Relaxed structures: P42/nmc HfO2(001) on Cmc21 Ca3Ti2O7(100)

5 cells of HfO2(001) on 2 of Ca3Ti2O7(100), with [2-10] along [011]; the film is strained by −3.5% and −4.2% in the plane and +2.3% along its normal. The learned potential PET-MAD placed the film on the substrate, for up to three pairs of terminations. DFT then relaxed up to 6 Å on each side of the interface, with the rest of the substrate held and the rest of the film rigid, and the same atoms of each slab alone.

The interface (24 Ca, 35 Hf, 126 O and 16 Ti atoms), relaxed in r2SCAN+rVV10:
201
Lattice="5.3996 5.4357 0 -5.3996 5.4357 0 0 0 50.4" pbc="T T F"
O 1.698 2.784 6.53
O -1.695 5.501 6.53
O 3.705 5.501 6.53
O 1.698 8.219 6.53
Ca -1.449 3.181 6.742
Ca -3.943 5.895 6.741
Ca 1.457 5.895 6.741
Ca -1.449 8.617 6.742
O -0.248 1.801 8.152
O 0.252 4.52 8.153
O -0.248 7.237 8.152
O 0.252 9.956 8.153
Ti 1.35 2.978 8.384
Ti -1.346 5.697 8.385
Ti 4.054 5.697 8.385
Ti 1.35 8.413 8.384
O -2.453 4.013 8.687
O 2.946 4.013 8.687
O -2.944 6.73 8.686
O 2.455 6.73 8.686
Ca -1.359 2.73 10.349
O 0.969 3.008 10.334
Ca -4.036 5.445 10.348
Ca 1.363 5.445 10.348
O -0.968 5.726 10.333
O 4.432 5.726 10.333
Ca -1.359 8.165 10.349
O 0.969 8.444 10.334
O -2.491 4.061 11.957
O 2.909 4.061 11.957
O -2.909 6.779 11.957
O 2.491 6.779 11.957
Ti 1.348 2.946 12.252
Ti -1.348 5.663 12.252
Ti 4.052 5.664 12.252
Ti 1.348 8.381 12.252
O -0.211 1.768 12.49
O 0.211 4.486 12.49
O -0.211 7.203 12.49
O 0.211 9.921 12.49
Ca -1.393 3.125 13.964
Ca -4.006 5.843 13.964
Ca 1.393 5.843 13.964
Ca -1.393 8.561 13.964
O 1.687 2.821 14.158
O -1.687 5.539 14.158
O 3.713 5.539 14.158
O 1.687 8.257 14.158
O -1.013 2.821 16.191
O -4.387 5.539 16.191
O 1.013 5.539 16.191
O -1.013 8.257 16.191
Ca 1.306 3.125 16.386
Ca -1.306 5.843 16.386
Ca 4.093 5.843 16.386
Ca 1.306 8.561 16.386
O -2.489 4.486 17.86
O 2.911 4.486 17.86
O -2.911 7.203 17.86
O 2.489 7.203 17.86
Ti -1.352 2.946 18.098
Ti -4.048 5.664 18.098
Ti 1.352 5.664 18.098
Ti -1.352 8.381 18.098
O -0.209 1.343 18.392
O 0.209 4.061 18.392
O -0.209 6.779 18.392
O 0.209 9.497 18.392
Ca 1.325 2.692 20.043
Ca -1.385 5.508 20.006
O 1.829 5.805 19.971
Ca 1.337 8.159 20.018
O -1.782 8.362 19.974
O -1.69 3.056 20.072
Ca 4.12 5.394 20.06
O -3.759 5.695 20.077
O 0.257 4.08 21.62
O -0.193 6.764 21.575
O 0.202 9.439 21.628
O -0.267 1.333 21.883
Ti -1.363 2.985 21.931
Ti 1.357 5.611 21.857
Ti -1.354 8.334 21.928
Ti -4.074 5.615 22.016
O 2.95 4.486 22.081
O -2.488 4.528 22.246
O -3.046 7.165 22.184
O 2.578 7.294 22.187
O 1.237 5.731 23.671
Ca -1.117 5.763 23.665
Ca 3.844 5.84 23.692
O -1.207 8.092 23.709
Ca 1.12 8.261 23.68
Ca 1.578 3.258 23.795
O -4.641 5.145 24.036
O -0.772 3.409 24.096
O 1.36 1.688 25.646
O 3.437 7.124 25.639
O -0.423 5.518 25.844
O 0.441 8.526 25.847
O 2.658 4.272 25.851
Hf -1.043 3.531 26.09
Hf -4.453 5.075 26.052
O -2.708 4.428 26.5
Hf 3.108 5.83 27.044
Hf -0.05 7.04 26.998
Hf 2.108 2.765 27.079
O 4.944 5.42 27.578
O 0.334 3.293 27.743
O -1.614 7.651 28.022
O 1.465 6.382 28.075
O -1.776 2.099 28.447
O -3.776 6.517 28.459
O 2.638 4.307 28.623
O -0.779 5.357 28.582
O 0.615 8.712 28.598
Hf -0.091 1.556 29.389
Hf 0.856 4.811 29.542
Hf -1.067 9.118 29.592
Hf -2.28 5.957 29.655
Hf 2.082 7.961 29.657
O 0.468 3.113 30.545
O 4.814 5.399 30.505
O -2.781 4.243 30.555
O 1.501 6.368 30.696
O -1.645 7.524 30.686
O -1.723 2.077 31.181
O 2.679 4.228 31.219
O -0.622 5.311 31.201
O -3.825 6.411 31.199
O 0.459 8.606 31.206
Hf 2.085 2.611 32.242
Hf -1.155 3.698 32.242
Hf -4.394 4.786 32.242
Hf 3.165 5.873 32.242
Hf -0.074 6.96 32.242
O 0.465 3.155 33.316
O -2.775 4.242 33.316
O 4.785 5.329 33.316
O 1.545 6.416 33.316
O -1.695 7.504 33.316
O -1.694 2.068 33.808
O 2.625 4.242 33.808
O -0.614 5.329 33.808
O -3.854 6.416 33.808
O 0.466 8.591 33.808
Hf -0.075 1.524 34.882
Hf 1.005 4.785 34.882
Hf -2.235 5.872 34.882
Hf 2.085 8.046 34.882
Hf -1.155 9.134 34.882
O 0.467 3.155 35.948
O -2.773 4.242 35.948
O 4.786 5.329 35.948
O 1.546 6.416 35.948
O -1.693 7.503 35.948
O -1.694 2.068 36.447
O 2.626 4.242 36.447
O -0.614 5.329 36.447
O -3.854 6.416 36.447
O 0.466 8.591 36.447
Hf 2.085 2.611 37.513
Hf -1.155 3.698 37.513
Hf -4.394 4.786 37.513
Hf 3.165 5.873 37.513
Hf -0.074 6.96 37.513
O 0.466 3.158 38.569
O -2.773 4.245 38.569
O 4.786 5.333 38.569
O 1.546 6.42 38.569
O -1.693 7.507 38.569
O -1.693 2.07 39.134
O 2.627 4.244 39.134
O -0.613 5.332 39.134
O -3.852 6.419 39.134
O 0.467 8.593 39.134
Hf -0.077 1.519 40.181
Hf 1.003 4.781 40.181
Hf -2.237 5.868 40.181
Hf 2.083 8.042 40.181
Hf -1.157 9.129 40.181
O 0.482 3.145 41.2
O -2.758 4.232 41.2
O 4.802 5.319 41.2
O 1.562 6.406 41.2
O -1.678 7.494 41.2
O -1.678 2.057 41.883
O 2.642 4.232 41.883
O -0.598 5.319 41.883
O -3.837 6.406 41.883
O 0.482 8.58 41.883
Hf 2.097 2.602 42.874
Hf -1.143 3.689 42.874
Hf -4.382 4.776 42.874
Hf 3.177 5.863 42.874
Hf -0.063 6.95 42.874
O 0.478 3.144 43.882
O -2.762 4.231 43.882
O 4.798 5.318 43.882
O 1.558 6.405 43.882
O -1.682 7.492 43.882

The strained slab of P42/nmc HfO2(001) alone (35 Hf and 70 O atoms), relaxed in r2SCAN+rVV10:
105
Lattice="5.3996 5.4357 0 -5.3996 5.4357 0 0 0 32" pbc="T T F"
O -1.698 2.068 7.005
O 2.622 4.243 7.005
O -0.618 5.33 7.005
O -3.858 6.417 7.005
O 0.462 8.591 7.005
Hf 2.083 2.611 7.997
Hf -1.156 3.698 7.997
Hf -4.396 4.786 7.997
Hf 3.163 5.873 7.997
Hf -0.076 6.96 7.997
O 0.464 3.155 8.996
O -2.776 4.242 8.996
O 4.784 5.329 8.996
O 1.544 6.416 8.996
O -1.696 7.503 8.996
O -1.696 2.067 9.678
O 2.624 4.242 9.678
O -0.616 5.329 9.678
O -3.855 6.416 9.678
O 0.464 8.59 9.678
Hf -0.076 1.522 10.703
Hf 1.003 4.783 10.703
Hf -2.236 5.87 10.703
Hf 2.083 8.045 10.703
Hf -1.156 9.132 10.703
O 0.465 3.152 11.741
O -2.775 4.239 11.741
O 4.785 5.327 11.741
O 1.545 6.414 11.741
O -1.695 7.501 11.741
O -1.695 2.065 12.314
O 2.625 4.239 12.314
O -0.615 5.326 12.314
O -3.854 6.414 12.314
O 0.465 8.588 12.314
Hf 2.083 2.609 13.361
Hf -1.156 3.696 13.361
Hf -4.396 4.783 13.361
Hf 3.163 5.87 13.361
Hf -0.076 6.958 13.361
O 0.463 3.153 14.435
O -2.776 4.24 14.435
O 4.783 5.327 14.435
O 1.543 6.414 14.435
O -1.696 7.501 14.435
O -1.696 2.065 14.928
O 2.623 4.24 14.928
O -0.616 5.327 14.928
O -3.856 6.414 14.928
O 0.464 8.588 14.928
Hf -0.077 1.521 16.001
Hf 1.003 4.783 16.001
Hf -2.236 5.87 16.001
Hf 2.083 8.044 16.001
Hf -1.156 9.131 16.001
O 0.465 3.152 17.067
O -2.775 4.239 17.067
O 4.785 5.327 17.067
O 1.545 6.414 17.067
O -1.695 7.501 17.067
O -1.696 2.065 17.567
O 2.624 4.24 17.567
O -0.616 5.327 17.567
O -3.855 6.414 17.567
O 0.464 8.588 17.567
Hf 2.083 2.609 18.632
Hf -1.156 3.696 18.632
Hf -4.396 4.783 18.632
Hf 3.163 5.87 18.632
Hf -0.076 6.958 18.632
O 0.465 3.156 19.689
O -2.775 4.243 19.689
O 4.784 5.33 19.689
O 1.544 6.417 19.689
O -1.695 7.505 19.689
O -1.694 2.068 20.254
O 2.625 4.242 20.254
O -0.614 5.329 20.254
O -3.854 6.416 20.254
O 0.465 8.591 20.254
Hf -0.079 1.517 21.3
Hf 1.001 4.778 21.3
Hf -2.239 5.865 21.3
Hf 2.081 8.04 21.3
Hf -1.158 9.127 21.3
O 0.48 3.143 22.319
O -2.76 4.23 22.319
O 4.8 5.317 22.319
O 1.56 6.404 22.319
O -1.68 7.491 22.319
O -1.679 2.055 23.002
O 2.64 4.229 23.002
O -0.6 5.316 23.002
O -3.839 6.404 23.002
O 0.48 8.578 23.002
Hf 2.095 2.599 23.994
Hf -1.144 3.687 23.994
Hf -4.384 4.774 23.994
Hf 3.175 5.861 23.994
Hf -0.064 6.948 23.994
O 0.476 3.141 25.002
O -2.763 4.229 25.002
O 4.796 5.316 25.002
O 1.556 6.403 25.002
O -1.683 7.49 25.002
